Relaxed structures: Na2SnBr4

In Na2SnBr4, every Sn atom was replaced by Ge or Pb. Each began in the structure of Na2SnBr4, and the atoms and the lattice relaxed within its symmetry.

Na2SnBr4 (Cmmm), relaxed in MS1 (VASP):
{"group": "Cmmm", "cell": {"a": 8.547, "b": 12.213, "c": 4.278}, "sites": [["Br", "4g", 0.2458, 0.5, 0], ["Br", "4j", 0, 0.2552, 0.5], ["Na", "4e", 0.25, 0.25, 0], ["Sn", "2c", 0, 0.5, 0.5]]}

Na2SnBr4 (Cmmm), relaxed in rev-vdW-DF2 (CP2K):
{"group": "Cmmm", "cell": {"a": 8.377, "b": 12.135, "c": 4.305}, "sites": [["Br", "4g", 0.2445, 0, 0], ["Br", "4j", 0, 0.2509, 0.5], ["Na", "4e", 0.25, 0.25, 0], ["Sn", "2c", 0, 0.5, 0.5]]}

Na2GeBr4 (Cmmm), relaxed in PBEsol (our DFT code):
{"group": "Cmmm", "cell": {"a": 8.461, "b": 11.837, "c": 4.076}, "sites": [["Br", "4g", 0.2294, 0.5, 0], ["Br", "4j", 0, 0.2633, 0.5], ["Ge", "2c", 0, 0.5, 0.5], ["Na", "4e", 0.25, 0.25, 0]]}

Na2GeBr4 (Cmmm), relaxed in LDA (GPAW):
{"group": "Cmmm", "cell": {"a": 8.172, "b": 11.519, "c": 4.004}, "sites": [["Br", "4g", 0.2372, 0.5, 0], ["Br", "4j", 0, 0.2591, 0.5], ["Ge", "2c", 0, 0.5, 0.5], ["Na", "4e", 0.25, 0.25, 0]]}

Na2GeBr4 (Cmmm), relaxed in MS1 (VASP):
{"group": "Cmmm", "cell": {"a": 8.574, "b": 11.934, "c": 4.153}, "sites": [["Br", "4g", 0.2279, 0.5, 0], ["Br", "4j", 0, 0.2627, 0.5], ["Ge", "2c", 0, 0.5, 0.5], ["Na", "4e", 0.25, 0.25, 0]]}

Na2GeBr4 (Cmmm), relaxed in rev-vdW-DF2 (CP2K):
{"group": "Cmmm", "cell": {"a": 8.436, "b": 11.927, "c": 4.138}, "sites": [["Br", "4g", 0.2371, 0.5, 0], ["Br", "4j", 0, 0.2604, 0.5], ["Ge", "2c", 0, 0.5, 0.5], ["Na", "4e", 0.25, 0.25, 0]]}

Na2PbBr4 (Cmmm), relaxed in PBEsol (our DFT code):
{"group": "Cmmm", "cell": {"a": 8.381, "b": 12.084, "c": 4.285}, "sites": [["Br", "4g", 0.2481, 0, 0], ["Br", "4j", 0, 0.2518, 0.5], ["Na", "4e", 0.25, 0.25, 0], ["Pb", "2c", 0, 0.5, 0.5]]}

Na2PbBr4 (Cmmm), relaxed in LDA (GPAW):
{"group": "Cmmm", "cell": {"a": 8.089, "b": 11.727, "c": 4.196}, "sites": [["Br", "4g", 0.2389, 0, 0], ["Br", "4j", 0, 0.2467, 0.5], ["Na", "4e", 0.25, 0.25, 0], ["Pb", "2c", 0, 0.5, 0.5]]}

Na2PbBr4 (Cmmm), relaxed in MS1 (VASP):
{"group": "Cmmm", "cell": {"a": 8.549, "b": 12.275, "c": 4.322}, "sites": [["Br", "4g", 0.2494, 0.5, 0], ["Br", "4j", 0, 0.2533, 0.5], ["Na", "4e", 0.25, 0.25, 0], ["Pb", "2c", 0, 0.5, 0.5]]}

Na2PbBr4 (Cmmm), relaxed in rev-vdW-DF2 (CP2K):
{"group": "Cmmm", "cell": {"a": 8.372, "b": 12.188, "c": 4.356}, "sites": [["Br", "4g", 0.2409, 0, 0], ["Br", "4j", 0, 0.2486, 0.5], ["Na", "4e", 0.25, 0.25, 0], ["Pb", "2c", 0, 0.5, 0.5]]}

Na2GeBr4 (Cmmm), held on the lattice of Na2SnBr4, relaxed in r2SCAN (our DFT code):
{"group": "Cmmm", "cell": {"a": 8.415, "b": 12.095, "c": 4.275}, "sites": [["Br", "4g", 0.2276, 0.5, 0], ["Br", "4j", 0, 0.2659, 0.5], ["Ge", "2c", 0, 0.5, 0.5], ["Na", "4e", 0.25, 0.25, 0]]}

Na2GeBr4 (Cmmm), held on the lattice of Na2SnBr4, relaxed in PBEsol (our DFT code):
{"group": "Cmmm", "cell": {"a": 8.392, "b": 12.031, "c": 4.239}, "sites": [["Br", "4g", 0.2252, 0.5, 0], ["Br", "4j", 0, 0.267, 0.5], ["Ge", "2c", 0, 0.5, 0.5], ["Na", "4e", 0.25, 0.25, 0]]}

Na2GeBr4 (Cmmm), held on the lattice of Na2SnBr4, relaxed in LDA (GPAW):
{"group": "Cmmm", "cell": {"a": 8.094, "b": 11.677, "c": 4.156}, "sites": [["Br", "4g", 0.2335, 0.5, 0], ["Br", "4j", 0, 0.2623, 0.5], ["Ge", "2c", 0, 0.5, 0.5], ["Na", "4e", 0.25, 0.25, 0]]}

Na2GeBr4 (Cmmm), held on the lattice of Na2SnBr4, relaxed in MS1 (VASP):
{"group": "Cmmm", "cell": {"a": 8.547, "b": 12.213, "c": 4.278}, "sites": [["Br", "4g", 0.2247, 0.5, 0], ["Br", "4j", 0, 0.2675, 0.5], ["Ge", "2c", 0, 0.5, 0.5], ["Na", "4e", 0.25, 0.25, 0]]}

Na2GeBr4 (Cmmm), held on the lattice of Na2SnBr4, relaxed in rev-vdW-DF2 (CP2K):
{"group": "Cmmm", "cell": {"a": 8.376, "b": 12.134, "c": 4.306}, "sites": [["Br", "4g", 0.2329, 0.5, 0], ["Br", "4j", 0, 0.2642, 0.5], ["Ge", "2c", 0, 0.5, 0.5], ["Na", "4e", 0.25, 0.25, 0]]}
